Relaxed crystal structures

Zr3Al2 (P42/mnm), relaxed in r2SCAN:
{"group": "P4_2/mnm", "cell": {"a": 7.671, "c": 6.958}, "sites": [["Zr", "4f", 0.3414, 0.3414, 0], ["Zr", "4g", 0.1971, 0.8029, 0], ["Zr", "4d", 0, 0.5, 0.25], ["Al", "8j", 0.1207, 0.1207, 0.2155]]}

Zr3C2 (C2/m), relaxed in r2SCAN:
{"group": "C2/m", "cell": {"a": 5.784, "b": 9.998, "c": 5.786, "beta": 109.78}, "sites": [["Zr", "4i", 0.2646, 0, 0.2565], ["Zr", "8j", 0.2473, 0.3398, 0.266], ["C", "2b", 0, 0.5, 0], ["C", "2c", 0, 0, 0.5], ["C", "4h", 0, 0.3343, 0.5]]}

Zr3C2 (R-3c), relaxed in r2SCAN:
{"group": "R-3c", "cell": {"a": 5.748, "c": 16.237}, "sites": [["Zr", "18e", 0.3238, 0, 0.25], ["C", "12c", 0, 0, 0.3387]]}

Zr3S2 (P-62m), relaxed in r2SCAN:
{"group": "P-62m", "cell": {"a": 5.787, "c": 3.448}, "sites": [["Zr", "3f", 0.3208, 0, 0], ["S", "2d", "1/3", "2/3", 0.5]]}

Zr3S2 (R32), relaxed in r2SCAN:
{"group": "R32", "cell": {"a": 5.781, "c": 10.483}, "sites": [["Zr", "9e", 0.3382, 0, 0.5], ["S", "6c", 0, 0, 0.3353]]}

Zr3C2 (C2/c), relaxed in r2SCAN:
{"group": "C2/c", "cell": {"a": 5.775, "b": 10.012, "c": 11.065, "beta": 100.21}, "sites": [["Zr", "8f", 0.1167, 0.243, 0.1175], ["Zr", "8f", 0.136, 0.5834, 0.117], ["Zr", "8f", 0.1181, 0.9232, 0.1213], ["C", "8f", 0.2485, 0.0828, 0], ["C", "4d", 0.25, 0.25, 0.5], ["C", "4e", 0, 0.0841, 0.25]]}
